Relaxed structures: Fm-3m Ca(100) on P21/m ZrSe3(001)

4 cells of Ca(100) on 3 of ZrSe3(001), with [001] along [100]; the film is strained by +1.6% and −2.5% in the plane and +0.7% along its normal. The learned potential PET-MAD placed the film on the substrate, for up to three pairs of terminations. DFT then relaxed up to 6 Å on each side of the interface, with the rest of the substrate held and the rest of the film rigid, and the same atoms of each slab alone.

The interface (Ca20Se54Zr18), relaxed in r2SCAN+rVV10:
92
Lattice="0 5.4177 0 -11.283 0 0 0 0 51.84" pbc="T T F"
Se -10.35 2.155 6.686
Se -6.589 2.155 6.686
Se -2.828 2.155 6.686
Se -10.341 5.232 6.661
Se -6.58 5.232 6.661
Se -2.819 5.232 6.661
Zr -8.465 0.978 8.306
Zr -4.704 0.978 8.306
Zr -0.943 0.978 8.306
Se -8.462 3.69 9.293
Se -4.701 3.69 9.293
Se -0.94 3.69 9.293
Se -10.344 0.977 10.289
Se -6.583 0.977 10.289
Se -2.822 0.977 10.289
Zr -10.343 3.688 11.275
Zr -6.582 3.688 11.275
Zr -2.821 3.688 11.275
Se -8.462 2.49 12.879
Se -4.701 2.49 12.879
Se -0.94 2.49 12.879
Se -8.462 4.844 12.936
Se -4.701 4.844 12.936
Se -0.94 4.844 12.936
Se -10.343 1.056 16.116
Se -6.582 1.056 16.116
Se -2.821 1.056 16.116
Se -10.343 3.41 16.173
Se -6.582 3.41 16.173
Se -2.821 3.41 16.173
Zr -8.462 2.211 17.777
Zr -4.701 2.211 17.777
Zr -0.94 2.211 17.777
Se -8.462 4.924 18.75
Se -4.701 4.924 18.75
Se -0.94 4.924 18.75
Se -10.343 2.209 19.766
Se -6.582 2.209 19.766
Se -2.821 2.209 19.766
Zr -10.343 4.922 20.739
Zr -6.582 4.922 20.739
Zr -2.821 4.922 20.739
Se -8.462 3.724 22.343
Se -4.701 3.724 22.343
Se -0.94 3.724 22.343
Se -8.462 0.66 22.4
Se -4.701 0.66 22.4
Se -0.94 0.66 22.4
Se -10.343 2.29 25.58
Se -6.582 2.29 25.58
Se -2.821 2.29 25.58
Se -10.343 4.644 25.637
Se -6.582 4.644 25.637
Se -2.821 4.644 25.637
Zr -8.462 3.445 27.241
Zr -4.701 3.445 27.241
Zr -0.94 3.445 27.241
Se -4.706 0.738 28.244
Se -0.936 0.738 28.244
Se -8.462 0.738 28.255
Se -10.327 3.445 29.223
Se -6.598 3.445 29.223
Se -2.821 3.445 29.209
Zr -10.341 0.74 30.218
Zr -6.583 0.74 30.218
Zr -2.821 0.739 30.238
Se -4.701 2.094 31.777
Se -0.94 2.095 31.777
Se -4.702 4.802 31.777
Se -0.94 4.802 31.777
Se -8.462 2.081 31.914
Se -8.462 4.816 31.914
Ca -2.821 3.45 33.525
Ca -10.71 0.741 33.794
Ca -6.216 0.741 33.794
Ca -8.463 3.45 34.453
Ca -2.823 0.743 36.718
Ca -5.561 3.452 36.84
Ca -0.086 3.452 36.84
Ca -8.465 0.742 37.046
Ca -5.644 0.743 39.666
Ca -0.003 0.743 39.666
Ca -8.465 3.452 39.666
Ca -2.824 3.452 39.666
Ca -8.464 0.741 42.447
Ca -2.822 0.741 42.447
Ca -5.643 3.45 42.447
Ca -0.002 3.45 42.447
Ca -11.28 0.739 45.15
Ca -5.639 0.739 45.15
Ca -8.46 3.448 45.15
Ca -2.818 3.448 45.15

The strained slab of Fm-3m Ca(100) alone (Ca20), relaxed in r2SCAN+rVV10:
20
Lattice="0 5.4177 0 -11.283 0 0 0 0 24" pbc="T T F"
Ca -5.647 0.747 6.516
Ca -0.005 0.747 6.516
Ca -8.468 3.456 6.516
Ca -2.826 3.456 6.516
Ca -8.472 0.748 9.22
Ca -2.831 0.748 9.22
Ca -5.652 3.457 9.22
Ca -0.01 3.457 9.22
Ca -5.653 0.751 11.999
Ca -0.011 0.751 11.999
Ca -8.474 3.46 11.999
Ca -2.832 3.46 11.999
Ca -8.472 0.749 14.781
Ca -2.831 0.749 14.781
Ca -5.652 3.458 14.781
Ca -0.01 3.458 14.781
Ca -5.647 0.747 17.484
Ca -0.006 0.747 17.484
Ca -8.468 3.456 17.484
Ca -2.826 3.456 17.484
